Relaxed structures: I-42d AgInSe2(110) on P42/mnm GeO2(100)

1 cell of AgInSe2(110) on 4 of GeO2(100), with [1-11] along [01-2]; the film is strained by +1.5% and −2.4% in the plane and +0.9% along its normal. The learned potential PET-MAD placed the film on the substrate, for up to three pairs of terminations. DFT then relaxed up to 6 Å on each side of the interface, with the rest of the substrate held and the rest of the film rigid, and the same atoms of each slab alone.

The strained slab of I-42d AgInSe2(110) alone (11 Ag, 11 In and 22 Se atoms), relaxed in r2SCAN+rVV10:
44
Lattice="5.7505 4.3996 0 -5.7505 4.3996 0 0 0 35.84" pbc="T T F"
Se -2.802 5.627 6.516
Se 2.974 5.553 7.053
In 1.962 3.247 7.6
Ag -3.822 3.582 7.672
Ag -1.811 5.557 8.912
In -1.345 1.204 9.195
Se -0.04 3.452 9.201
Se -0.094 7.712 9.28
Se 2.913 5.562 11.338
In -4.308 3.299 11.371
Ag 1.478 3.326 11.38
Se -2.862 5.474 11.368
Ag -1.423 1.119 13.547
In -1.421 5.515 13.549
Se 0.007 7.689 13.523
Se 0.007 3.342 13.577
Ag -4.3 3.314 15.735
In 1.455 3.317 15.735
Se -2.869 5.54 15.707
Se 2.884 5.489 15.76
In -1.421 1.116 17.919
Se 0.007 3.29 17.893
Ag -1.423 5.518 17.918
Se 0.007 7.741 17.948
In -4.295 3.317 20.106
Ag 1.45 3.314 20.105
Se -2.866 5.489 20.131
Se 2.881 5.54 20.078
Ag -1.423 1.119 22.288
Se 0.007 3.342 22.319
In -1.421 5.515 22.29
Se 0.007 7.689 22.264
Ag -4.274 3.302 24.458
In 1.439 3.329 24.475
Se 2.91 5.466 24.496
Se -2.869 5.55 24.475
Se -0.099 3.314 26.567
In 4.41 5.418 26.637
Se -0.042 7.572 26.639
Ag -1.802 5.455 26.915
Ag 1.94 3.058 28.169
In -3.777 3.39 28.223
Se 2.986 5.491 28.787
Se -2.793 5.401 29.327
